Relaxed structures from a DFT study of these cases:
- MoF6 adsorbed on a full inhibitor layer of acetic acid (bound by AcOH + NH2* → C2H3O2* + NH3; 4.3 per nm²) on amorphous Si3N4 with 4.3 NH2 and 4.3 NH per nm²
- the reaction MoF6 → MoF5* + F* at a full inhibitor layer of acetic acid (bound by AcOH + NH2* → C2H3O2* + NH3; 4.3 per nm²) on amorphous Si3N4 with 4.3 NH2 and 4.3 NH per nm²
- the reaction N-H* + MoF6 → N-MoF5* + HF at a full inhibitor layer of acetic acid (bound by AcOH + NH2* → C2H3O2* + NH3; 4.3 per nm²) on amorphous Si3N4 with 4.3 NH2 and 4.3 NH per nm²
- the reaction [C2H3O2]* + MoF6 → F* + [C2H3O2]MoF5 at a full inhibitor layer of acetic acid (bound by AcOH + NH2* → C2H3O2* + NH3; 4.3 per nm²) on amorphous Si3N4 with 4.3 NH2 and 4.3 NH per nm²
- MoF6 adsorbed on a full inhibitor layer of acetic acid (bound by AcOH + NH2* → C2H3O2* + NH3; 4.3 per nm²), less one molecule per cell, on amorphous Si3N4 with 4.3 NH2 and 4.3 NH per nm²
- the reaction MoF6 → MoF5* + F* at a full inhibitor layer of acetic acid (bound by AcOH + NH2* → C2H3O2* + NH3; 4.3 per nm²), less one molecule per cell, on amorphous Si3N4 with 4.3 NH2 and 4.3 NH per nm²
- the reaction N-H* + MoF6 → N-MoF5* + HF at a full inhibitor layer of acetic acid (bound by AcOH + NH2* → C2H3O2* + NH3; 4.3 per nm²), less one molecule per cell, on amorphous Si3N4 with 4.3 NH2 and 4.3 NH per nm²
- the reaction [C2H3O2]* + MoF6 → F* + [C2H3O2]MoF5 at a full inhibitor layer of acetic acid (bound by AcOH + NH2* → C2H3O2* + NH3; 4.3 per nm²), less one molecule per cell, on amorphous Si3N4 with 4.3 NH2 and 4.3 NH per nm²

They can include metastable forms and reference structures, such as a clean host or a free molecule. Learned potentials proposed many of the starting structures, and made any amorphous part.

A slab (C8F6H32MoN42O8Si31), relaxed in r2SCAN+rVV10 with the first 39 atoms held:
128
Lattice="10.7284 0 0 0.5929 10.8538 0 0 0 25" pbc="T T F"
H 2.188 4.547 6
H 5.754 2.33 6.18
H 10.494 4.261 6.169
H 3.997 7.335 6.398
H 6.981 8.052 6.418
H 3.483 2.948 6.589
H 6.258 10.457 6.727
H 5.228 4.859 6.786
Si 1.007 4.577 6.898
H 1.956 8.568 7.009
H 10.335 1.802 7.179
N 3.734 6.919 7.282
Si 5.192 1.868 7.478
N 3.711 2.662 7.536
N 8.811 6.255 7.483
H 2.967 10.382 7.474
N 5.474 0.144 7.553
H 8.732 0.884 7.606
H 11.187 8.916 7.608
N 0.959 6.191 7.706
Si 7.428 7.49 7.714
N 8.138 0.096 7.828
Si 4.791 5.75 7.882
Si 2.231 7.385 7.867
N 10.335 8.554 8.019
N 1.193 3.546 8.275
Si 10.277 6.88 8.401
N 3.258 10.443 8.433
Si 10.619 2.415 8.501
N 6.178 6.616 8.522
Si 6.697 0.455 8.707
N 6.376 2.136 8.839
Si 2.889 3.427 8.774
Si 9.291 9.658 8.783
Si 8.696 4.95 8.914
N 7.897 8.588 8.904
N 9.094 3.269 8.985
N 3.942 4.813 9.137
N 2.371 7.853 9.543
Si 2.228 0.796 9.617
N 0.516 1.12 9.612
Si 3.467 9.267 9.634
Si 7.494 3.037 9.834
N 9.795 5.969 9.788
N 7.266 4.743 9.875
N 3.081 2.253 9.98
N 4.976 8.687 10.021
Si 6.638 8.924 10.023
Si 6.397 6.187 10.202
N 7.147 10.531 10.323
N 9.736 10.408 10.37
Si 3.908 5.111 10.823
N 3.321 10.544 10.828
Si 10.551 0.226 11.051
Si 1.954 7.101 11.108
N 6.987 7.581 11.071
N 4.981 6.31 11.211
N 2.282 5.378 11.26
Si 10.027 5.752 11.447
N 7.779 2.488 11.456
Si 8.429 10.303 11.51
Si 3.686 2.479 11.584
N 4.665 3.828 11.61
Si 4.715 7.958 11.624
N 11.098 7.083 11.739
N 10.523 4.132 11.825
N 4.778 1.274 12.105
N 3.03 8.032 12.112
N 0.838 9.69 12.183
Si 4.385 10.753 12.234
N 10.525 1.419 12.309
Si 9.412 2.786 12.334
Si 1.445 4.271 12.317
N 8.838 8.828 12.336
Si 6.472 1.742 12.496
N 2.252 2.763 12.524
N 8.688 6.003 12.485
Si 7.853 7.461 12.501
H 4.914 4.119 12.553
Si 10.47 8.445 12.559
N 5.233 9.306 12.614
N 7.385 0.368 12.861
Si 2.304 9.373 13.013
Si 1.333 1.48 13.209
N 2.398 0.099 13.299
H 8.748 5.526 13.381
H 5.653 9.228 13.53
O 6.193 2.782 13.787
H 7.961 10.771 13.762
N 8.945 3.012 13.944
O 1.365 4.914 13.886
O 6.907 7.502 13.882
O 3.533 5.466 14.095
F 10.495 8.016 14.103
H 8.214 3.642 14.231
C 2.431 5.31 14.59
O 0.809 1.91 14.731
H 9.632 2.845 14.662
H 2.902 7.908 14.723
N 2.279 8.719 14.667
C 5.827 2.231 14.981
C 6.926 6.721 14.994
O 5.695 1.039 15.114
O 7.692 5.8 15.142
F 11.23 10.308 15.331
O 2.789 2.533 15.592
H 4.916 6.772 15.555
C 1.612 2.327 15.741
H 5.006 4.051 15.684
C 5.666 3.261 16.045
C 2.14 5.527 16.037
C 5.867 7.126 15.964
H 5.815 8.21 16.066
H 6.638 3.717 16.248
H 1.088 5.726 16.218
H 2.756 6.327 16.434
Mo 1.671 9.341 16.379
F 2.896 10.726 16.482
H 2.44 4.616 16.557
F 0.5 7.971 16.783
H 5.257 2.803 16.939
H 10.864 3.356 16.862
H 6.038 6.655 16.928
C 0.832 2.525 17.001
H 0.244 1.636 17.22
F 2.967 8.323 17.218
H 1.502 2.744 17.828
F 0.873 10.224 17.833

A slab (C8H32N42O8Si31), relaxed in r2SCAN+rVV10 with the first 39 atoms held:
121
Lattice="10.7284 0 0 0.5929 10.8538 0 0 0 25" pbc="T T F"
H 2.188 4.547 6
H 5.754 2.33 6.18
H 10.494 4.261 6.169
H 3.997 7.335 6.398
H 6.981 8.052 6.418
H 3.483 2.948 6.589
H 6.258 10.457 6.727
H 5.228 4.859 6.786
Si 1.007 4.577 6.898
H 1.956 8.568 7.009
H 10.335 1.802 7.179
N 3.734 6.919 7.282
Si 5.192 1.868 7.478
N 3.711 2.662 7.536
N 8.811 6.255 7.483
H 2.967 10.382 7.474
N 5.474 0.144 7.553
H 8.732 0.884 7.606
H 11.187 8.916 7.608
N 0.959 6.191 7.706
Si 7.428 7.49 7.714
N 8.138 0.096 7.828
Si 4.791 5.75 7.882
Si 2.231 7.385 7.867
N 10.335 8.554 8.019
N 1.193 3.546 8.275
Si 10.277 6.88 8.401
N 3.258 10.443 8.433
Si 10.619 2.415 8.501
N 6.178 6.616 8.522
Si 6.697 0.455 8.707
N 6.376 2.136 8.839
Si 2.889 3.427 8.774
Si 9.291 9.658 8.783
Si 8.696 4.95 8.914
N 7.897 8.588 8.904
N 9.094 3.269 8.985
N 3.942 4.813 9.137
N 2.371 7.853 9.543
Si 2.26 0.797 9.614
N 0.538 1.14 9.565
Si 3.479 9.263 9.638
Si 7.493 3.033 9.833
N 9.803 5.958 9.785
N 7.271 4.741 9.884
N 3.085 2.263 9.991
N 4.976 8.646 10.031
Si 6.636 8.918 10.036
Si 6.42 6.199 10.213
N 7.106 10.53 10.344
N 9.646 10.513 10.317
Si 3.931 5.092 10.828
N 3.406 10.563 10.812
Si 10.522 0.264 10.903
Si 1.959 7.075 11.107
N 7.041 7.587 11.08
N 5.007 6.292 11.233
N 2.3 5.345 11.274
Si 10.028 5.751 11.449
N 7.765 2.459 11.455
Si 8.428 10.321 11.514
Si 3.666 2.452 11.611
N 4.656 3.797 11.635
Si 4.697 7.941 11.64
N 0.951 9.682 11.63
N 11.101 7.057 11.748
N 10.521 4.112 11.812
N 3.027 7.998 12.149
N 4.74 1.255 12.187
N 10.48 1.365 12.27
Si 9.415 2.776 12.298
Si 1.443 4.229 12.306
Si 4.365 10.705 12.263
Si 10.628 8.566 12.444
N 8.946 8.846 12.379
Si 6.443 1.723 12.486
N 2.214 2.698 12.545
N 8.706 6 12.496
Si 7.926 7.483 12.506
H 4.902 4.105 12.573
N 5.267 9.281 12.612
N 7.396 0.382 12.89
Si 2.126 9.36 12.858
Si 1.28 1.393 13.193
H 8.586 5.311 13.237
N 2.927 10.836 13.321
H 5.539 9.146 13.576
H 7.837 10.701 13.734
O 6.247 2.763 13.798
N 9.008 3.299 13.882
O 1.33 4.898 13.873
O 6.929 7.501 13.862
N 0.853 8.791 13.887
O 3.53 5.266 14.162
H 9.814 3.62 14.405
H 8.45 2.696 14.466
C 2.391 5.305 14.579
H 0.928 8.108 14.626
O 0.739 1.755 14.736
C 5.867 2.273 15.005
C 7.259 7.083 15.108
O 5.748 1.088 15.215
O 8.38 6.77 15.423
H 5.271 6.47 15.548
O 2.667 2.448 15.678
H 4.868 4.013 15.652
C 1.499 2.163 15.771
C 2.03 5.798 15.949
C 5.673 3.364 16.003
H 0.964 6.002 16.045
C 6.059 7.076 16.004
H 6.581 3.97 16.058
H 5.675 8.095 16.097
H 2.618 6.685 16.185
H 2.31 5.018 16.662
H 10.618 2.975 16.906
C 0.692 2.244 17.033
H 5.421 2.943 16.971
H 6.325 6.693 16.985
H 0.217 1.282 17.225
H 1.326 2.53 17.867

A slab (C8F6H32MoN42O8Si31), relaxed in r2SCAN+rVV10 with the first 39 atoms held:
128
Lattice="10.7284 0 0 0.5929 10.8538 0 0 0 25" pbc="T T F"
H 2.188 4.547 6
H 5.754 2.33 6.18
H 10.494 4.261 6.169
H 3.997 7.335 6.398
H 6.981 8.052 6.418
H 3.483 2.948 6.589
H 6.258 10.457 6.727
H 5.228 4.859 6.786
Si 1.007 4.577 6.898
H 1.956 8.568 7.009
H 10.335 1.802 7.179
N 3.734 6.919 7.282
Si 5.192 1.868 7.478
N 3.711 2.662 7.536
N 8.811 6.255 7.483
H 2.967 10.382 7.474
N 5.474 0.144 7.553
H 8.732 0.884 7.606
H 11.187 8.916 7.608
N 0.959 6.191 7.706
Si 7.428 7.49 7.714
N 8.138 0.096 7.828
Si 4.791 5.75 7.882
Si 2.231 7.385 7.867
N 10.335 8.554 8.019
N 1.193 3.546 8.275
Si 10.277 6.88 8.401
N 3.258 10.443 8.433
Si 10.619 2.415 8.501
N 6.178 6.616 8.522
Si 6.697 0.455 8.707
N 6.376 2.136 8.839
Si 2.889 3.427 8.774
Si 9.291 9.658 8.783
Si 8.696 4.95 8.914
N 7.897 8.588 8.904
N 9.094 3.269 8.985
N 3.942 4.813 9.137
N 2.371 7.853 9.543
Si 2.262 0.798 9.606
N 0.546 1.143 9.561
Si 3.472 9.251 9.637
Si 7.482 3.039 9.83
N 7.244 4.751 9.83
N 9.811 5.96 9.766
N 3.078 2.267 9.992
N 4.995 8.648 9.988
Si 6.659 8.924 10.051
Si 6.445 6.221 10.278
N 7.107 10.544 10.333
N 9.651 10.541 10.285
Si 3.924 5.091 10.825
N 3.415 10.556 10.802
Si 10.524 0.265 10.892
Si 1.98 7.089 11.137
N 4.995 6.287 11.217
N 6.93 7.676 11.24
N 2.304 5.354 11.292
Si 10.004 5.745 11.425
N 7.736 2.487 11.462
Si 8.44 10.303 11.474
Si 3.646 2.461 11.612
N 4.644 3.8 11.649
N 0.959 9.676 11.61
Si 4.829 7.954 11.657
N 10.517 4.111 11.79
N 11.101 7.041 11.779
N 3.09 8.034 12.137
N 4.724 1.258 12.152
N 10.447 1.37 12.252
Si 9.396 2.795 12.284
Si 1.427 4.241 12.313
N 8.515 5.861 12.257
N 8.961 8.843 12.258
Si 4.333 10.725 12.279
Si 6.417 1.708 12.473
Si 10.631 8.568 12.452
N 2.195 2.705 12.553
H 4.88 4.118 12.587
Si 8.051 7.444 12.717
N 5.219 9.324 12.695
N 7.288 0.294 12.838
Si 2.138 9.363 12.846
H 6.178 9.607 12.871
H 8.548 5.225 13.062
Si 1.236 1.406 13.187
N 2.301 0.012 13.299
H 7.572 0.031 13.769
O 6.251 2.664 13.849
O 6.637 7.331 13.806
N 8.987 3.319 13.861
O 1.26 4.89 13.874
N 0.866 8.823 13.876
F 8.997 7.334 14.15
O 3.441 5.259 14.245
H 8.273 2.853 14.397
H 9.782 3.546 14.443
C 2.288 5.29 14.626
O 0.667 1.684 14.722
H 0.886 8.196 14.664
C 6.41 7.992 14.861
O 5.305 0.998 15.037
C 5.639 2.153 14.962
H 4.594 6.948 15.156
O 7.211 8.916 15.238
C 5.191 7.715 15.646
H 4.812 3.968 15.651
H 4.638 8.653 15.747
F 7.98 0.288 15.878
C 1.381 1.866 15.858
O 2.397 2.512 15.899
C 5.48 3.188 16.023
C 1.86 5.762 15.982
H 0.831 6.118 15.976
H 6.446 3.653 16.232
H 2.538 6.53 16.348
F 9.745 8.893 16.346
H 1.927 4.904 16.657
H 5.487 7.402 16.651
H 0.659 0.124 16.823
Mo 8.132 9.61 16.843
H 5.06 2.736 16.917
C 0.72 1.197 17.021
H 10.419 1.549 17.112
F 6.537 10.305 17.433
F 7.699 7.992 17.653
H 1.272 1.385 17.937
F 8.898 10.253 18.389

A slab (C8F6H32MoN42O8Si31), relaxed in r2SCAN+rVV10 with the first 39 atoms held:
128
Lattice="10.7284 0 0 0.5929 10.8538 0 0 0 25" pbc="T T F"
H 2.188 4.547 6
H 5.754 2.33 6.18
H 10.494 4.261 6.169
H 3.997 7.335 6.398
H 6.981 8.052 6.418
H 3.483 2.948 6.589
H 6.258 10.457 6.727
H 5.228 4.859 6.786
Si 1.007 4.577 6.898
H 1.956 8.568 7.009
H 10.335 1.802 7.179
N 3.734 6.919 7.282
Si 5.192 1.868 7.478
N 3.711 2.662 7.536
N 8.811 6.255 7.483
H 2.967 10.382 7.474
N 5.474 0.144 7.553
H 8.732 0.884 7.606
H 11.187 8.916 7.608
N 0.959 6.191 7.706
Si 7.428 7.49 7.714
N 8.138 0.096 7.828
Si 4.791 5.75 7.882
Si 2.231 7.385 7.867
N 10.335 8.554 8.019
N 1.193 3.546 8.275
Si 10.277 6.88 8.401
N 3.258 10.443 8.433
Si 10.619 2.415 8.501
N 6.178 6.616 8.522
Si 6.697 0.455 8.707
N 6.376 2.136 8.839
Si 2.889 3.427 8.774
Si 9.291 9.658 8.783
Si 8.696 4.95 8.914
N 7.897 8.588 8.904
N 9.094 3.269 8.985
N 3.942 4.813 9.137
N 2.371 7.853 9.543
Si 2.267 0.8 9.604
N 0.552 1.141 9.559
Si 3.459 9.243 9.631
Si 7.482 3.036 9.831
N 7.233 4.752 9.811
N 9.809 5.96 9.766
N 3.081 2.267 9.991
N 4.998 8.65 9.973
Si 6.674 8.927 10.058
Si 6.458 6.22 10.3
N 7.105 10.546 10.332
N 9.647 10.551 10.281
Si 3.92 5.093 10.825
N 3.443 10.545 10.793
Si 10.521 0.267 10.892
Si 1.977 7.09 11.144
N 4.991 6.293 11.205
N 6.918 7.684 11.246
N 2.302 5.359 11.287
Si 10 5.75 11.429
N 7.736 2.499 11.463
Si 8.441 10.313 11.48
Si 3.648 2.468 11.614
N 0.967 9.675 11.594
N 4.644 3.809 11.651
Si 4.84 7.95 11.677
N 10.516 4.121 11.801
N 11.098 7.045 11.777
N 4.733 1.264 12.132
N 3.097 8.039 12.131
N 10.448 1.375 12.246
N 8.492 5.865 12.234
N 8.962 8.847 12.24
Si 9.398 2.799 12.292
Si 1.428 4.251 12.324
Si 4.35 10.733 12.284
Si 6.42 1.719 12.483
Si 10.631 8.573 12.456
N 2.197 2.713 12.55
H 4.87 4.126 12.593
Si 8.065 7.453 12.737
N 5.229 9.329 12.682
N 7.293 0.306 12.84
Si 2.142 9.371 12.84
H 6.178 9.589 12.932
H 8.505 5.217 13.03
Si 1.236 1.415 13.187
N 2.306 0.023 13.274
H 7.585 0.058 13.776
O 6.696 7.363 13.832
O 6.245 2.662 13.858
N 8.984 3.319 13.866
O 1.278 4.908 13.876
N 0.873 8.842 13.866
F 9.094 7.324 14.105
O 3.466 5.267 14.224
H 8.318 2.807 14.424
H 9.778 3.591 14.432
C 2.319 5.309 14.619
O 0.665 1.682 14.715
H 0.869 8.267 14.692
C 6.54 8.024 14.924
O 5.19 1.006 14.971
C 5.594 2.14 14.952
O 7.321 8.964 15.217
H 4.798 6.881 15.331
H 4.844 3.957 15.711
F 7.968 0.513 15.81
C 5.386 7.678 15.781
C 1.366 1.886 15.862
O 2.368 2.552 15.899
H 4.79 8.584 15.918
C 1.905 5.794 15.973
H 0.879 6.161 15.971
C 5.483 3.138 16.05
H 6.468 3.554 16.27
H 2.594 6.557 16.328
F 9.812 9.143 16.283
H 1.964 4.941 16.653
H 0.657 0.143 16.829
H 5.759 7.39 16.767
H 5.05 2.67 16.928
Mo 8.203 9.823 16.856
C 0.704 1.217 17.021
H 10.397 1.553 17.1
F 6.531 10.401 17.347
F 7.873 8.224 17.784
H 1.245 1.417 17.941
F 8.958 10.618 18.348

A slab (C6FH29N42O6Si31), relaxed in r2SCAN+rVV10 with the first 39 atoms held:
115
Lattice="10.7284 0 0 0.5929 10.8538 0 0 0 25" pbc="T T F"
H 2.188 4.547 6
H 5.754 2.33 6.18
H 10.494 4.261 6.169
H 3.997 7.335 6.398
H 6.981 8.052 6.418
H 3.483 2.948 6.589
H 6.258 10.457 6.727
H 5.228 4.859 6.786
Si 1.007 4.577 6.898
H 1.956 8.568 7.009
H 10.335 1.802 7.179
N 3.734 6.919 7.282
Si 5.192 1.868 7.478
N 3.711 2.662 7.536
N 8.811 6.255 7.483
H 2.967 10.382 7.474
N 5.474 0.144 7.553
H 8.732 0.884 7.606
H 11.187 8.916 7.608
N 0.959 6.191 7.706
Si 7.428 7.49 7.714
N 8.138 0.096 7.828
Si 4.791 5.75 7.882
Si 2.231 7.385 7.867
N 10.335 8.554 8.019
N 1.193 3.546 8.275
Si 10.277 6.88 8.401
N 3.258 10.443 8.433
Si 10.619 2.415 8.501
N 6.178 6.616 8.522
Si 6.697 0.455 8.707
N 6.376 2.136 8.839
Si 2.889 3.427 8.774
Si 9.291 9.658 8.783
Si 8.696 4.95 8.914
N 7.897 8.588 8.904
N 9.094 3.269 8.985
N 3.942 4.813 9.137
N 2.371 7.853 9.543
Si 2.262 0.796 9.615
N 0.541 1.142 9.564
Si 3.479 9.263 9.639
Si 7.493 3.032 9.834
N 9.797 5.961 9.789
N 7.273 4.741 9.89
N 3.087 2.261 9.989
N 4.977 8.646 10.035
Si 6.637 8.917 10.036
Si 6.418 6.198 10.212
N 7.105 10.529 10.343
N 9.645 10.522 10.313
Si 3.93 5.089 10.829
N 3.408 10.561 10.814
Si 10.522 0.27 10.9
Si 1.96 7.072 11.103
N 7.043 7.582 11.075
N 5.006 6.29 11.234
N 2.297 5.341 11.269
N 7.764 2.46 11.456
Si 10.024 5.758 11.458
Si 8.429 10.33 11.51
Si 3.666 2.449 11.609
N 4.658 3.792 11.632
Si 4.696 7.938 11.641
N 0.952 9.688 11.626
N 11.103 7.062 11.742
N 10.514 4.116 11.815
N 3.026 7.996 12.145
N 4.741 1.252 12.185
N 10.478 1.368 12.269
Si 9.411 2.776 12.296
Si 1.439 4.229 12.305
Si 4.37 10.7 12.266
Si 10.632 8.57 12.434
N 8.951 8.854 12.366
Si 6.44 1.725 12.49
N 2.211 2.697 12.539
N 8.731 6.035 12.543
Si 7.921 7.503 12.505
H 4.9 4.101 12.571
N 5.269 9.27 12.625
N 7.395 0.384 12.892
Si 2.129 9.36 12.852
Si 1.28 1.392 13.19
H 8.526 5.293 13.211
N 2.928 10.835 13.319
H 5.514 9.137 13.599
H 7.824 10.693 13.727
O 6.243 2.769 13.797
F 7.035 7.557 13.838
N 9.001 3.299 13.882
O 1.335 4.894 13.874
N 0.857 8.784 13.881
O 3.547 5.225 14.102
H 8.411 2.705 14.445
H 9.822 3.557 14.416
C 2.427 5.268 14.559
H 0.963 8.075 14.592
O 0.736 1.744 14.735
C 5.828 2.279 14.995
O 5.691 1.095 15.193
H 4.948 4.112 15.589
O 2.671 2.422 15.672
C 1.511 2.112 15.775
C 5.632 3.366 15.997
C 2.12 5.727 15.954
H 1.07 5.986 16.079
H 6.588 3.867 16.168
H 2.766 6.564 16.213
H 2.362 4.9 16.627
H 5.243 2.951 16.921
H 10.578 2.728 16.966
C 0.736 2.099 17.059
H 0.384 1.085 17.253
H 1.36 2.441 17.879

A molecule (C2F5H3MoO2), relaxed in r2SCAN+rVV10:
13
C2F5H3MoO2
C -1.171 -0.722 -1.509
C -1.314 0.529 -0.716
O -0.102 0.897 -0.113
O -2.271 1.208 -0.547
H -0.956 -1.549 -0.83
H -0.324 -0.636 -2.19
H -2.091 -0.913 -2.052
Mo 1.157 0.332 1.115
F 2.343 -0.429 2.296
F 1.873 -0.823 -0.141
F -0.068 -0.956 1.629
F 2.347 1.625 0.597
F 0.578 1.437 2.461

A molecule (C2F5H3MoO2), relaxed in r2SCAN+rVV10:
13
C2F5H3MoO2
C -1.948 0.528 -1.248
C -0.738 0.206 -0.465
O -0.075 1.079 0.175
O -0.278 -0.976 -0.372
H -1.902 0.03 -2.215
H -2.051 1.602 -1.365
H -2.816 0.133 -0.715
Mo 1.367 -0.364 0.869
F 2.497 -0.847 2.245
F 2.119 0.002 -0.767
F 1.73 -2.109 0.422
F 2.068 1.271 1.331
F 0.027 -0.556 2.107
